Relaxed structures from a DFT study of an adatom of H on free-standing monolayer 2H-MoTe2

They can include metastable forms and reference structures, such as a clean host or a free molecule. Learned potentials proposed many of the starting structures, and made any amorphous part.

A slab (HMo36Te72, charge +2, net moment 1 μB), relaxed in r2SCAN+rVV10:
109
Lattice="21.2375 0 0 -10.6187 18.3922 0 0 0 20" pbc="T T F"
Te 3.536 2.046 8.201
Te 7.079 2.049 8.181
Te 10.619 2.046 8.167
Te 17.702 2.044 8.199
Te 14.16 2.05 8.181
Te -1.773 5.109 8.192
Te 1.775 5.108 8.191
Te 5.312 5.107 8.176
Te 8.849 5.113 8.168
Te 12.389 5.112 8.167
Te 15.925 5.106 8.177
Te -3.54 8.176 8.169
Te 0 8.171 8.175
Te 3.541 8.176 8.171
Te 7.083 8.175 8.169
Te 10.618 8.174 8.169
Te 14.156 8.176 8.168
Te -5.313 11.239 8.17
Te -1.771 11.242 8.169
Te 1.773 11.241 8.169
Te 5.312 11.239 8.172
Te 8.851 11.243 8.177
Te 12.386 11.242 8.179
Te -7.084 14.308 8.187
Te -3.543 14.31 8.179
Te 0 14.307 8.169
Te 3.543 14.311 8.179
Te 7.085 14.307 8.189
Te 10.618 14.308 8.204
Te -5.312 17.374 8.188
Te -1.77 17.376 8.169
Te 1.771 17.375 8.168
Te 5.312 17.375 8.191
Te 0 2.034 8.254
Te -8.856 17.377 8.258
Te 8.856 17.378 8.258
Mo 3.567 0.012 10.013
Mo 7.085 0.001 9.976
Mo 10.621 0.002 9.967
Mo 14.15 0.004 9.977
Mo 17.671 0.013 10.014
Mo 1.785 3.082 10.013
Mo 5.311 3.07 9.986
Mo 8.857 3.073 9.969
Mo 12.381 3.073 9.969
Mo 15.93 3.067 9.986
Mo 19.451 3.082 10.013
Mo 0.003 6.136 9.983
Mo 3.551 6.139 9.976
Mo 7.08 6.133 9.969
Mo 10.62 6.129 9.967
Mo 14.156 6.135 9.969
Mo 17.686 6.141 9.976
Mo -1.769 9.2 9.968
Mo 1.768 9.199 9.968
Mo 5.313 9.193 9.967
Mo 8.851 9.197 9.97
Mo 12.386 9.194 9.969
Mo 15.927 9.193 9.967
Mo -7.075 12.261 9.976
Mo -3.543 12.26 9.968
Mo 0.002 12.26 9.966
Mo 3.542 12.262 9.969
Mo 7.077 12.257 9.977
Mo 10.618 12.255 9.987
Mo -5.311 15.326 9.983
Mo -1.765 15.335 9.968
Mo 1.765 15.334 9.969
Mo 5.312 15.324 9.984
Mo 8.842 15.306 10.014
Mo 12.395 15.303 10.013
Mo 0 0.002 10.102
Te 10.619 2.046 11.768
Te 3.565 2.062 11.808
Te 7.095 2.05 11.771
Te 14.143 2.052 11.772
Te 17.674 2.062 11.811
Te 0 2.187 11.824
Te 5.321 5.12 11.776
Te 8.852 5.114 11.767
Te 12.386 5.114 11.768
Te 15.917 5.12 11.775
Te -1.786 5.151 11.788
Te 1.788 5.151 11.79
Te -3.542 8.186 11.769
Te 0 8.188 11.772
Te 3.543 8.186 11.768
Te 7.083 8.175 11.767
Te 10.619 8.17 11.767
Te 14.156 8.176 11.767
Te -5.304 11.231 11.769
Te -1.769 11.243 11.765
Te 1.77 11.242 11.766
Te 5.304 11.231 11.769
Te 8.844 11.228 11.776
Te 12.394 11.227 11.774
Te -7.053 14.275 11.795
Te -3.528 14.301 11.768
Te 0 14.304 11.765
Te 3.528 14.302 11.769
Te 7.054 14.273 11.794
Te 10.619 14.275 11.806
Te -8.723 17.301 11.821
Te 8.721 17.301 11.823
Te -5.268 17.365 11.792
Te -1.76 17.373 11.77
Te 1.76 17.372 11.771
Te 5.267 17.365 11.791
H 10.611 18.384 11.833

A slab (HMo36Te72, charge +1), relaxed in r2SCAN+rVV10:
109
Lattice="21.2375 0 0 -10.6187 18.3922 0 0 0 20" pbc="T T F"
Te 3.537 2.042 8.205
Te 7.077 2.047 8.175
Te 10.619 2.047 8.163
Te 14.161 2.048 8.176
Te 17.701 2.042 8.204
Te -1.772 5.104 8.191
Te 1.772 5.104 8.19
Te 5.312 5.105 8.176
Te 8.85 5.11 8.163
Te 12.388 5.11 8.163
Te 15.926 5.106 8.176
Te -3.542 8.172 8.167
Te 0.001 8.168 8.174
Te 3.543 8.172 8.168
Te 7.083 8.173 8.164
Te 10.619 8.174 8.163
Te 14.156 8.173 8.165
Te -5.312 11.239 8.167
Te -1.771 11.239 8.165
Te 1.772 11.239 8.165
Te 5.313 11.239 8.167
Te 8.854 11.24 8.177
Te 12.385 11.241 8.177
Te -7.084 14.306 8.191
Te -3.545 14.308 8.174
Te 0.001 14.307 8.164
Te 3.546 14.308 8.174
Te 7.085 14.306 8.191
Te 10.619 14.309 8.204
Te -5.312 17.375 8.19
Te -1.77 17.374 8.166
Te 1.771 17.374 8.166
Te 5.312 17.375 8.19
Te 0 2.034 8.26
Te -8.857 17.376 8.261
Te 8.857 17.376 8.261
Mo 3.564 0.007 10.014
Mo 7.088 0.004 9.972
Mo 10.619 0.004 9.96
Mo 14.15 0.003 9.972
Mo 17.673 0.008 10.014
Mo 1.788 3.083 10.014
Mo 5.315 3.068 9.983
Mo 8.853 3.069 9.962
Mo 12.385 3.07 9.962
Mo 15.924 3.068 9.983
Mo 19.45 3.082 10.014
Mo 0.001 6.132 9.981
Mo 3.547 6.135 9.973
Mo 7.084 6.132 9.963
Mo 10.619 6.131 9.959
Mo 14.154 6.131 9.963
Mo 17.691 6.137 9.973
Mo -1.772 9.196 9.963
Mo 1.773 9.196 9.963
Mo 5.313 9.195 9.961
Mo 8.852 9.191 9.963
Mo 12.387 9.192 9.963
Mo 15.926 9.195 9.961
Mo -3.541 12.259 9.963
Mo 0.001 12.262 9.959
Mo 3.542 12.259 9.963
Mo 7.077 12.253 9.973
Mo 10.619 12.259 9.984
Mo 14.161 12.253 9.973
Mo -5.308 15.327 9.981
Mo -1.768 15.329 9.962
Mo 1.769 15.33 9.962
Mo 5.309 15.328 9.981
Mo 8.845 15.303 10.014
Mo 12.394 15.302 10.014
Mo 0 0 10.104
Te 7.097 2.049 11.768
Te 10.619 2.046 11.758
Te 14.141 2.049 11.767
Te 3.569 2.061 11.804
Te 17.669 2.06 11.806
Te 0.001 2.188 11.823
Te 5.323 5.121 11.768
Te 8.854 5.112 11.758
Te 12.384 5.112 11.759
Te 15.915 5.121 11.768
Te -1.786 5.151 11.787
Te 1.787 5.151 11.788
Te -3.544 8.185 11.762
Te 0.001 8.188 11.763
Te 3.545 8.185 11.761
Te 7.082 8.173 11.759
Te 10.619 8.169 11.759
Te 14.156 8.173 11.758
Te -5.302 11.23 11.762
Te -1.767 11.241 11.756
Te 1.769 11.241 11.756
Te 5.303 11.23 11.763
Te 8.846 11.223 11.768
Te 12.393 11.223 11.768
Te -7.05 14.27 11.788
Te -3.527 14.298 11.763
Te 0.001 14.303 11.756
Te 3.528 14.298 11.762
Te 7.052 14.271 11.787
Te 10.619 14.273 11.807
Te -8.723 17.299 11.822
Te 8.723 17.299 11.822
Te -5.264 17.364 11.787
Te -1.757 17.37 11.761
Te 1.758 17.37 11.761
Te 5.264 17.365 11.788
H -10.618 18.388 11.837

A slab (HMo36Te72, charge +1), relaxed in r2SCAN+rVV10:
109
Lattice="21.2375 0 0 -10.6187 18.3922 0 0 0 20" pbc="T T F"
Te 3.562 2.047 7.479
Te 7.088 2.047 7.489
Te 10.619 2.045 7.499
Te 14.149 2.047 7.489
Te 17.675 2.048 7.479
Te -1.784 5.127 7.48
Te 1.784 5.128 7.479
Te 5.312 5.111 7.516
Te 8.852 5.112 7.488
Te 12.386 5.112 7.489
Te 15.926 5.111 7.517
Te -3.547 8.181 7.489
Te 0 8.166 7.518
Te 3.547 8.181 7.489
Te 7.083 8.175 7.488
Te 10.619 8.175 7.497
Te 14.155 8.175 7.488
Te -5.311 11.239 7.499
Te -1.77 11.239 7.49
Te 1.77 11.239 7.49
Te 5.31 11.239 7.499
Te 8.85 11.236 7.488
Te 12.387 11.236 7.488
Te -7.077 14.296 7.489
Te -3.541 14.305 7.489
Te 0 14.305 7.499
Te 3.541 14.305 7.489
Te 7.077 14.296 7.489
Te 10.619 14.303 7.516
Te -8.841 17.35 7.479
Te 8.84 17.35 7.479
Te -5.317 17.375 7.517
Te -1.77 17.372 7.49
Te 1.77 17.372 7.49
Te 5.317 17.376 7.518
Te 0 2.044 7.601
Mo 3.504 0.021 9.297
Mo 7.091 0.013 9.291
Mo 14.146 0.013 9.291
Mo 17.734 0.021 9.297
Mo 5.319 3.043 9.297
Mo 15.919 3.043 9.298
Mo 1.884 3.132 9.305
Mo 8.846 3.074 9.29
Mo 12.392 3.074 9.29
Mo 19.353 3.132 9.306
Mo 0 6.09 9.297
Mo 7.094 6.14 9.291
Mo 10.619 6.126 9.289
Mo 14.143 6.14 9.292
Mo -3.524 6.151 9.298
Mo 3.524 6.151 9.297
Mo -1.787 9.201 9.291
Mo 1.787 9.201 9.291
Mo 5.314 9.19 9.29
Mo 8.844 9.199 9.288
Mo 12.393 9.199 9.289
Mo 15.923 9.19 9.29
Mo 10.619 12.245 9.291
Mo -3.534 12.265 9.288
Mo 0 12.253 9.288
Mo 3.534 12.265 9.288
Mo 7.088 12.261 9.289
Mo 14.15 12.261 9.289
Mo -8.824 15.331 9.297
Mo -5.315 15.31 9.291
Mo -1.778 15.332 9.288
Mo 1.778 15.332 9.288
Mo 5.314 15.31 9.291
Mo 8.824 15.331 9.297
Mo 10.618 18.26 9.305
Mo 0 18.386 9.289
Te 0.001 2.044 10.836
Te 3.58 2.042 11.119
Te 7.097 2.045 11.096
Te 10.619 2.044 11.079
Te 14.14 2.045 11.096
Te 17.657 2.041 11.12
Te -1.788 5.146 11.12
Te 1.788 5.146 11.119
Te 5.319 5.115 11.074
Te 8.854 5.112 11.09
Te 12.383 5.112 11.091
Te 15.918 5.115 11.075
Te -3.549 8.19 11.096
Te 0 8.173 11.069
Te 3.549 8.19 11.096
Te 7.084 8.178 11.09
Te 10.619 8.175 11.079
Te 14.153 8.178 11.091
Te -5.31 11.24 11.079
Te -1.77 11.242 11.089
Te 1.77 11.242 11.088
Te 5.31 11.24 11.079
Te 8.849 11.234 11.09
Te 12.388 11.234 11.09
Te -7.071 14.289 11.096
Te -3.538 14.304 11.088
Te 0 14.305 11.076
Te 3.538 14.304 11.088
Te 7.071 14.289 11.096
Te 10.619 14.294 11.074
Te -8.827 17.337 11.119
Te 8.826 17.336 11.119
Te -5.311 17.372 11.069
Te -1.768 17.37 11.089
Te 1.768 17.37 11.089
Te 5.311 17.372 11.068
H 0.004 2.042 12.521

A slab (HMo36Te72, net moment 1 μB), relaxed in r2SCAN+rVV10:
109
Lattice="21.2375 0 0 -10.6187 18.3922 0 0 0 20" pbc="T T F"
Te 0.003 2.045 7.631
Te 3.563 2.03 7.553
Te 7.091 2.038 7.571
Te 10.623 2.041 7.579
Te 14.162 2.043 7.586
Te 17.712 2.049 7.619
Te -1.773 5.092 7.614
Te 1.77 5.136 7.552
Te 5.311 5.11 7.572
Te 8.854 5.109 7.574
Te 12.394 5.11 7.584
Te 15.931 5.112 7.592
Te -3.539 8.168 7.599
Te -0.006 8.171 7.593
Te 3.541 8.188 7.571
Te 7.082 8.179 7.574
Te 10.622 8.177 7.581
Te 14.161 8.176 7.589
Te -5.31 11.24 7.593
Te -1.772 11.238 7.591
Te 1.767 11.242 7.584
Te 5.309 11.245 7.579
Te 8.852 11.244 7.584
Te 12.391 11.241 7.589
Te -7.085 14.309 7.6
Te -3.543 14.304 7.591
Te -0.001 14.305 7.587
Te 3.541 14.309 7.586
Te 7.08 14.309 7.586
Te 10.623 14.307 7.592
Te -8.866 17.377 7.615
Te -5.316 17.368 7.593
Te -1.77 17.367 7.585
Te 1.773 17.37 7.586
Te 5.316 17.374 7.591
Te 8.861 17.38 7.62
Mo 1.823 3.097 9.316
Mo 0 0.006 9.437
Mo 3.532 -0.002 9.391
Mo 7.081 0.004 9.377
Mo 10.619 0.001 9.377
Mo 14.161 -0.001 9.383
Mo -1.766 3.062 9.436
Mo 5.322 3.058 9.36
Mo 8.852 3.065 9.37
Mo 12.388 3.064 9.377
Mo 15.916 3.074 9.387
Mo -0.005 6.125 9.39
Mo 3.538 6.145 9.36
Mo 7.083 6.133 9.364
Mo 10.619 6.132 9.373
Mo 14.159 6.133 9.384
Mo 17.696 6.125 9.399
Mo -5.311 9.196 9.388
Mo -1.77 9.197 9.389
Mo 1.773 9.197 9.376
Mo 5.311 9.199 9.37
Mo 8.849 9.196 9.373
Mo 12.388 9.196 9.381
Mo -7.08 12.26 9.388
Mo -3.539 12.262 9.387
Mo -0.001 12.262 9.382
Mo 3.54 12.262 9.377
Mo 7.077 12.262 9.377
Mo 10.621 12.262 9.384
Mo -5.308 15.327 9.389
Mo -1.77 15.326 9.382
Mo 1.769 15.327 9.38
Mo 5.311 15.33 9.383
Mo 8.85 15.311 9.387
Mo 12.382 15.328 9.399
Mo 7.071 18.388 9.402
Te 5.309 5.109 11.149
Te 7.082 2.049 11.167
Te 10.616 2.045 11.17
Te 14.147 2.043 11.178
Te 17.666 2.044 11.191
Te 3.543 2.059 11.158
Te -1.766 5.126 11.204
Te 1.784 5.105 11.159
Te 8.846 5.11 11.163
Te 12.383 5.109 11.171
Te 15.918 5.112 11.188
Te -3.541 8.178 11.184
Te 0.007 8.176 11.178
Te 3.545 8.174 11.166
Te 7.079 8.172 11.164
Te 10.615 8.172 11.17
Te 14.154 8.175 11.179
Te -5.309 11.24 11.182
Te -1.767 11.242 11.181
Te 1.772 11.239 11.172
Te 5.309 11.237 11.17
Te 8.846 11.236 11.17
Te 12.387 11.236 11.179
Te -7.077 14.302 11.184
Te -3.537 14.306 11.182
Te 0.001 14.306 11.176
Te 3.538 14.303 11.173
Te 7.073 14.296 11.179
Te 10.616 14.295 11.189
Te 8.833 17.342 11.19
Te -8.833 17.365 11.205
Te -5.304 17.376 11.178
Te -1.769 17.373 11.172
Te 1.767 17.37 11.174
Te 5.299 17.365 11.189
Te -0.062 2.008 11.313
H 20.002 1.328 12.448

A slab (HMo36Te72, net moment 1 μB), relaxed in r2SCAN+rVV10:
109
Lattice="21.2375 0 0 -10.6187 18.3922 0 0 0 20" pbc="T T F"
Te 3.532 2.046 8.209
Te 7.074 2.044 8.183
Te 10.621 2.045 8.169
Te 14.17 2.044 8.186
Te 17.711 2.044 8.206
Te -1.772 5.124 8.191
Te 1.777 5.126 8.188
Te 5.31 5.105 8.181
Te 8.851 5.106 8.167
Te 12.391 5.106 8.166
Te 15.931 5.106 8.178
Te -3.538 8.183 8.161
Te 0.002 8.182 8.171
Te 3.542 8.183 8.163
Te 7.081 8.171 8.163
Te 10.621 8.17 8.16
Te 14.161 8.171 8.165
Te -5.303 11.239 8.161
Te -1.766 11.245 8.163
Te 1.771 11.246 8.161
Te 5.306 11.238 8.16
Te 8.847 11.237 8.178
Te 12.394 11.237 8.175
Te -7.071 14.299 8.177
Te -3.539 14.311 8.176
Te 0.002 14.312 8.164
Te 3.546 14.312 8.18
Te 7.073 14.296 8.172
Te 10.621 14.292 8.189
Te -5.324 17.377 8.199
Te -1.77 17.376 8.172
Te 1.776 17.376 8.17
Te 5.329 17.376 8.196
Te 0.004 2.073 8.263
Te -8.884 17.372 8.298
Te 8.892 17.369 8.306
Mo 3.567 0.019 10.021
Mo 7.088 -0.001 9.976
Mo 10.623 0.002 9.964
Mo 17.671 0.02 10.02
Mo -1.794 3.113 10.016
Mo 1.799 3.119 10.016
Mo 5.31 3.067 9.986
Mo 8.853 3.066 9.966
Mo 12.388 3.068 9.966
Mo 15.936 3.07 9.986
Mo 7.085 6.132 9.962
Mo 10.622 6.131 9.959
Mo 14.157 6.13 9.962
Mo -3.547 6.157 9.97
Mo 0.004 6.153 9.979
Mo 3.549 6.155 9.97
Mo -5.305 9.199 9.957
Mo -1.77 9.205 9.959
Mo 1.773 9.207 9.96
Mo 5.311 9.199 9.957
Mo 8.851 9.185 9.958
Mo 12.389 9.187 9.958
Mo 10.622 12.248 9.974
Mo -7.059 12.253 9.967
Mo -3.534 12.259 9.96
Mo 0.004 12.268 9.958
Mo 3.539 12.256 9.96
Mo 7.06 12.254 9.967
Mo 8.831 15.224 10.008
Mo 12.405 15.236 10.009
Mo -5.308 15.319 9.98
Mo -1.763 15.33 9.964
Mo 1.766 15.332 9.964
Mo 5.318 15.322 9.981
Mo 3.538 18.387 9.976
Mo 0.009 0.095 10.14
H 0.018 0.167 11.837
Te 7.093 2.046 11.768
Te 10.622 2.045 11.76
Te 14.151 2.046 11.765
Te 3.561 2.066 11.809
Te 17.681 2.064 11.809
Te 0.003 2.267 11.84
Te 5.32 5.125 11.764
Te 8.855 5.112 11.756
Te 12.387 5.112 11.757
Te 15.921 5.125 11.765
Te -1.789 5.179 11.785
Te 1.794 5.181 11.788
Te -3.542 8.197 11.761
Te 0.002 8.203 11.761
Te 3.546 8.198 11.759
Te 7.081 8.175 11.753
Te 10.621 8.17 11.755
Te 14.161 8.175 11.751
Te -5.296 11.231 11.759
Te -1.764 11.246 11.754
Te 1.769 11.246 11.755
Te 5.3 11.229 11.76
Te 8.841 11.222 11.753
Te 12.399 11.222 11.755
Te 10.621 14.25 11.805
Te -7.041 14.26 11.793
Te -3.524 14.298 11.759
Te 0.002 14.306 11.758
Te 3.53 14.299 11.757
Te 7.044 14.257 11.798
Te -8.751 17.276 11.804
Te 8.762 17.277 11.794
Te -5.276 17.361 11.786
Te -1.757 17.369 11.763
Te 1.764 17.37 11.764
Te 5.282 17.361 11.789

A slab (HMo36Te72, net moment 1 μB), relaxed in r2SCAN+rVV10:
109
Lattice="21.2375 0 0 -10.6187 18.3922 0 0 0 20" pbc="T T F"
Te 7.079 2.046 7.542
Te 10.62 2.045 7.54
Te 0.022 2.109 7.491
Te 17.701 2.053 7.527
Te 1.778 5.137 7.535
Te 5.311 5.114 7.54
Te 8.85 5.109 7.549
Te 12.388 5.108 7.54
Te 15.925 5.112 7.538
Te -3.541 8.175 7.537
Te -0.004 8.181 7.537
Te 3.533 8.177 7.545
Te 7.076 8.171 7.539
Te 10.616 8.175 7.542
Te 14.158 8.172 7.549
Te -5.308 11.236 7.544
Te -1.771 11.239 7.547
Te 1.761 11.238 7.536
Te 5.288 11.217 7.535
Te 12.388 11.236 7.546
Te -7.057 14.293 7.539
Te -3.534 14.305 7.542
Te -0.002 14.304 7.537
Te 7.028 14.252 7.487
Te -5.304 17.373 7.548
Te -1.767 17.372 7.549
Te 1.765 17.37 7.537
Te 5.301 17.362 7.527
Te 14.167 2.038 7.57
Te 3.533 2.058 7.568
Te -1.77 5.108 7.572
Te 8.833 11.241 7.568
Te 3.538 14.304 7.571
Te 10.638 14.294 7.556
Te -8.822 17.363 7.55
Te 8.896 17.342 7.677
Mo 7.083 0.006 9.339
Mo 10.628 0.005 9.339
Mo 17.595 0.059 9.346
Mo 19.481 3.028 9.344
Mo 1.743 3.118 9.345
Mo 5.32 3.08 9.34
Mo 8.851 3.06 9.338
Mo 12.38 3.071 9.34
Mo 15.959 3.082 9.344
Mo 0.02 6.15 9.34
Mo 3.543 6.137 9.338
Mo 7.075 6.135 9.338
Mo 10.625 6.133 9.338
Mo 14.158 6.12 9.339
Mo 17.677 6.142 9.34
Mo -5.302 9.194 9.338
Mo -1.772 9.19 9.337
Mo 1.757 9.203 9.338
Mo 5.305 9.188 9.338
Mo 8.84 9.182 9.34
Mo 12.385 9.193 9.339
Mo 3.531 12.234 9.34
Mo -7.073 12.255 9.341
Mo -3.54 12.262 9.338
Mo 0.003 12.265 9.337
Mo 7.019 12.26 9.345
Mo 10.629 12.252 9.346
Mo -8.797 15.306 9.347
Mo -5.298 15.321 9.341
Mo -1.765 15.32 9.338
Mo 1.748 15.338 9.34
Mo 5.345 15.332 9.344
Mo -7.065 18.39 9.347
Mo 3.54 18.356 9.344
Mo 0.147 0.184 9.353
Mo 8.749 15.107 9.352
Te 8.905 17.337 10.823
Te 7.081 2.047 11.136
Te 10.618 2.045 11.137
Te 14.162 2.041 11.115
Te 3.539 2.063 11.12
Te -1.771 5.114 11.111
Te 1.78 5.145 11.147
Te 5.313 5.116 11.137
Te 8.85 5.109 11.126
Te 12.387 5.109 11.137
Te 15.924 5.118 11.143
Te -3.54 8.178 11.139
Te -0.005 8.183 11.139
Te 3.532 8.178 11.131
Te 7.075 8.169 11.137
Te 10.617 8.173 11.135
Te 14.158 8.171 11.128
Te -5.305 11.234 11.134
Te -1.77 11.239 11.128
Te 1.759 11.238 11.14
Te 5.282 11.212 11.146
Te 8.832 11.234 11.12
Te 12.393 11.229 11.138
Te -7.05 14.289 11.148
Te -3.531 14.303 11.136
Te -0.004 14.302 11.139
Te 3.532 14.302 11.111
Te 10.648 14.279 11.142
Te -8.806 17.361 11.148
Te -5.295 17.371 11.137
Te -1.766 17.371 11.127
Te 1.759 17.369 11.144
Te 0.025 2.126 11.202
Te 17.698 2.063 11.161
Te 7.014 14.241 11.206
Te 5.29 17.359 11.161
H 8.858 17.366 12.513

A slab (HMo36Te72, net moment 1 μB), relaxed in r2SCAN+rVV10:
109
Lattice="21.2375 0 0 -10.6187 18.3922 0 0 0 20" pbc="T T F"
Te 3.54 2.044 8.2
Te 7.078 2.044 8.178
Te 10.619 2.046 8.164
Te 14.161 2.045 8.178
Te 17.699 2.044 8.2
Te -1.771 5.11 8.189
Te 1.771 5.11 8.189
Te 5.31 5.107 8.178
Te 8.85 5.109 8.162
Te 12.388 5.109 8.162
Te 15.929 5.107 8.178
Te -3.54 8.176 8.163
Te 0 8.174 8.171
Te 3.541 8.176 8.163
Te 7.081 8.173 8.163
Te 10.619 8.174 8.162
Te 14.157 8.173 8.164
Te -5.308 11.239 8.163
Te -1.769 11.24 8.161
Te 1.77 11.24 8.161
Te 5.309 11.239 8.163
Te 8.851 11.241 8.178
Te 12.388 11.241 8.178
Te -7.079 14.304 8.189
Te -3.539 14.306 8.171
Te 0 14.305 8.161
Te 3.54 14.306 8.172
Te 7.08 14.304 8.189
Te 10.619 14.305 8.2
Te -5.309 17.372 8.19
Te -1.768 17.371 8.163
Te 1.769 17.371 8.163
Te 5.31 17.372 8.19
Te 0.001 2.029 8.289
Te -8.863 17.378 8.289
Te 8.864 17.378 8.289
Mo 3.592 0.021 10.015
Mo 10.619 0 9.957
Mo 17.646 0.021 10.015
Mo 1.815 3.103 10.015
Mo 5.314 3.068 9.98
Mo 8.854 3.069 9.96
Mo 12.385 3.07 9.96
Mo 15.925 3.068 9.981
Mo 19.424 3.102 10.015
Mo -3.543 6.147 9.969
Mo 0.001 6.144 9.978
Mo 3.544 6.147 9.969
Mo 7.085 6.133 9.96
Mo 10.619 6.131 9.957
Mo 14.153 6.132 9.96
Mo -5.308 9.197 9.957
Mo -1.772 9.201 9.959
Mo 1.772 9.201 9.959
Mo 5.31 9.197 9.957
Mo 8.851 9.19 9.96
Mo 12.388 9.19 9.96
Mo -7.067 12.25 9.969
Mo -3.536 12.257 9.959
Mo 0.001 12.262 9.955
Mo 3.537 12.257 9.959
Mo 7.067 12.25 9.969
Mo 10.619 12.257 9.98
Mo -5.298 15.321 9.978
Mo -1.764 15.326 9.959
Mo 1.765 15.327 9.959
Mo 5.299 15.321 9.978
Mo 8.84 15.269 10.015
Mo 12.398 15.269 10.015
Mo -3.524 18.388 9.969
Mo 3.525 18.388 9.969
Mo 0 0.003 10.147
H -0.001 0.005 11.839
Te 7.097 2.046 11.761
Te 10.619 2.044 11.753
Te 14.142 2.046 11.761
Te 3.574 2.064 11.807
Te 17.665 2.063 11.808
Te 0.001 2.207 11.815
Te 5.321 5.123 11.76
Te 8.854 5.112 11.754
Te 12.385 5.112 11.754
Te 15.918 5.123 11.761
Te -1.786 5.162 11.785
Te 1.787 5.162 11.785
Te -3.543 8.19 11.758
Te 0.001 8.196 11.759
Te 3.544 8.19 11.758
Te 7.08 8.174 11.753
Te 10.619 8.17 11.754
Te 14.158 8.174 11.753
Te -5.298 11.229 11.758
Te -1.766 11.242 11.753
Te 1.767 11.242 11.753
Te 5.299 11.229 11.758
Te 8.843 11.223 11.76
Te 12.396 11.224 11.76
Te -7.042 14.265 11.785
Te -3.521 14.295 11.759
Te 0 14.301 11.753
Te 3.522 14.295 11.758
Te 7.043 14.265 11.785
Te 10.619 14.265 11.807
Te -8.71 17.289 11.815
Te 8.711 17.289 11.815
Te -5.256 17.359 11.785
Te -1.755 17.366 11.758
Te 1.756 17.366 11.758
Te 5.257 17.359 11.785

A slab (HMo36Te72, charge +1), relaxed in HSE06:
109
Lattice="21.0747 0 0 -10.5374 18.2512 0 0 0 20" pbc="T T F"
Te 3.512 2.026 8.207
Te 7.026 2.03 8.184
Te 10.539 2.03 8.176
Te 14.052 2.031 8.188
Te 17.565 2.026 8.211
Te -1.759 5.066 8.196
Te 1.759 5.068 8.192
Te 5.272 5.066 8.181
Te 8.784 5.069 8.173
Te 12.294 5.069 8.175
Te 15.805 5.065 8.186
Te -3.515 8.11 8.176
Te -0.001 8.107 8.18
Te 3.515 8.111 8.172
Te 7.028 8.109 8.17
Te 10.539 8.108 8.171
Te 14.049 8.108 8.175
Te -5.27 11.152 8.175
Te -1.758 11.154 8.175
Te 1.756 11.154 8.173
Te 5.27 11.152 8.171
Te 8.785 11.152 8.18
Te 12.292 11.152 8.182
Te -7.029 14.195 8.195
Te -3.517 14.198 8.184
Te 0 14.198 8.175
Te 3.516 14.199 8.182
Te 7.028 14.194 8.192
Te 10.538 14.196 8.203
Te -5.269 17.241 8.195
Te -1.755 17.24 8.178
Te 1.756 17.241 8.178
Te 5.27 17.242 8.197
Te 0 2.019 8.26
Te -8.79 17.242 8.262
Te 8.789 17.242 8.262
Mo 3.535 0.005 10.009
Mo 7.033 0.002 9.974
Mo 10.538 0.003 9.966
Mo 14.042 0.001 9.975
Mo 17.54 0.005 10.011
Mo 5.274 3.045 9.981
Mo 8.785 3.044 9.966
Mo 12.292 3.045 9.968
Mo 15.805 3.043 9.985
Mo 1.774 3.061 10.006
Mo 19.304 3.058 10.011
Mo -3.518 6.09 9.973
Mo 0.001 6.085 9.978
Mo 3.519 6.09 9.969
Mo 7.029 6.084 9.963
Mo 10.539 6.083 9.962
Mo 14.047 6.083 9.967
Mo -1.759 9.126 9.964
Mo 1.759 9.126 9.961
Mo 5.272 9.124 9.959
Mo 8.784 9.12 9.961
Mo 12.292 9.121 9.964
Mo 15.804 9.124 9.963
Mo -3.514 12.165 9.965
Mo 0 12.168 9.961
Mo 3.514 12.164 9.962
Mo 7.022 12.158 9.968
Mo 10.538 12.163 9.978
Mo 14.053 12.159 9.971
Mo -5.269 15.21 9.98
Mo -1.755 15.212 9.966
Mo 1.755 15.212 9.966
Mo 5.269 15.209 9.979
Mo 8.776 15.182 10.005
Mo 12.298 15.185 10.008
Mo 0 0.001 10.097
Te 7.027 8.111 11.75
Te 1.756 11.154 11.75
H -0.001 0.004 11.83
Te 3.54 2.045 11.791
Te 7.04 2.033 11.761
Te 10.538 2.03 11.756
Te 14.036 2.032 11.763
Te 17.538 2.042 11.796
Te 0.005 2.175 11.808
Te -1.77 5.111 11.777
Te 1.774 5.111 11.775
Te 5.281 5.082 11.758
Te 8.785 5.073 11.753
Te 12.29 5.073 11.755
Te 15.796 5.081 11.763
Te -3.517 8.122 11.756
Te 0.001 8.125 11.755
Te 3.518 8.122 11.752
Te 10.537 8.107 11.752
Te 14.048 8.111 11.753
Te -5.263 11.144 11.756
Te 5.263 11.143 11.753
Te 8.777 11.137 11.756
Te 12.297 11.138 11.758
Te -1.754 11.154 11.751
Te -7 14.161 11.777
Te -3.503 14.189 11.757
Te 0 14.193 11.753
Te 3.503 14.188 11.755
Te 6.999 14.159 11.775
Te 10.536 14.161 11.792
Te -8.658 17.164 11.808
Te -5.227 17.231 11.779
Te -1.746 17.237 11.758
Te 1.746 17.236 11.759
Te 5.227 17.229 11.78
Te 8.658 17.159 11.807
